Relaxed point defects in ZrLi2MgO4 (I-4m2)

Each is one defect in a periodic cell, named by the atoms that it adds and removes. Nearby atoms may have rearranged, and its site needn't be the most stable one. Unless it was free, the lattice is the bulk crystal's, which may come from another functional.

One O vacancy (Li24Mg12O47Zr12), relaxed in r2SCAN:
95
Lattice="6.313 6.313 4.477 6.313 -6.313 -4.477 8.4174 -8.4174 -17.9079" pbc="T T T"
Mg 14.727 -12.574 -20.122
O 12.597 -12.589 -19.963
Zr 12.626 -8.396 -17.878
Zr 16.827 -8.396 -17.876
Li 10.503 -10.498 -17.688
O 12.618 -10.511 -17.749
Li 14.728 -10.507 -17.686
O 8.412 -8.389 -15.785
O 12.626 -8.404 -15.777
O 16.828 -8.402 -15.777
Mg 12.621 -10.516 -15.68
Li 10.517 -8.396 -15.659
Li 14.728 -8.402 -15.646
Mg 12.638 -6.257 -15.624
Mg 16.814 -6.258 -15.623
O 10.543 -6.277 -15.487
O 14.726 -6.279 -15.489
Li 12.624 -8.423 -13.661
O 8.414 -6.3 -13.542
O 12.625 -6.306 -13.526
O 16.827 -6.304 -13.523
O 10.517 -8.416 -13.356
Zr 10.52 -6.313 -13.414
Zr 14.725 -6.309 -13.404
O 10.524 -4.2 -13.271
O 14.724 -4.201 -13.267
Li 12.635 -4.186 -13.218
O 10.526 -6.345 -11.337
O 14.719 -6.347 -11.331
Mg 10.513 -8.481 -11.208
Li 8.417 -6.367 -11.207
Li 12.621 -6.364 -11.202
Mg 10.525 -4.204 -11.203
Mg 14.72 -4.195 -11.21
Li 12.621 -2.087 -11.177
O 8.416 -4.217 -11.089
O 12.622 -4.21 -11.079
O 16.827 -4.209 -11.089
Li 10.533 -6.334 -9.203
Li 10.519 -2.108 -9.168
Li 14.723 -2.104 -9.169
O 6.308 -4.223 -9.125
O 10.522 -4.222 -9.136
O 14.722 -4.217 -9.141
Zr 8.421 -4.221 -8.995
Zr 12.623 -4.227 -8.983
Zr 16.822 -4.221 -8.997
O 8.417 -6.316 -8.886
O 8.413 -2.106 -8.878
O 12.623 -2.102 -8.871
Zr 12.62 0.003 -8.938
O 8.437 -4.226 -6.964
O 12.623 -4.223 -6.939
O 12.621 -0.021 -6.861
Li 6.308 -4.218 -6.835
Li 10.519 -4.217 -6.75
Mg 8.416 -6.287 -6.702
Mg 8.417 -2.171 -6.731
Mg 12.622 -2.155 -6.735
Li 10.514 -0.055 -6.738
O 6.308 -6.251 -6.481
O 6.309 -2.173 -6.535
O 10.518 -2.135 -6.54
O 14.726 -2.132 -6.54
Li 12.621 -0.011 -4.753
Li 8.399 -0.021 -4.737
O 4.21 -2.14 -4.602
O 8.408 -2.142 -4.602
O 12.622 -2.109 -4.613
Zr 6.308 -6.245 -4.451
Zr 6.309 -2.144 -4.484
Zr 10.522 -2.098 -4.476
Zr 14.722 -2.098 -4.475
O 6.31 -0.005 -4.397
O 10.513 -0.002 -4.41
Li 8.487 -4.19 -4.144
O 10.492 2.09 -2.488
O 2.089 -2.058 -2.405
O 6.309 -2.079 -2.419
O 10.529 -2.058 -2.405
Li 8.413 2.096 -2.27
Li 4.205 -2.05 -2.206
Li 8.414 -2.051 -2.206
Mg 6.31 0.006 -2.238
Mg 10.514 0.027 -2.226
O 4.205 0.017 -2.013
O 8.413 0.017 -2.012
O 6.309 0.02 -0.063
O 2.094 0.054 -0.054
O 10.524 0.054 -0.055
O 4.215 2.114 0.201
O 8.403 2.114 0.2
Li 6.309 2.121 0.262
Li 10.444 2.123 0.334
Li 6.308 4.269 2.305
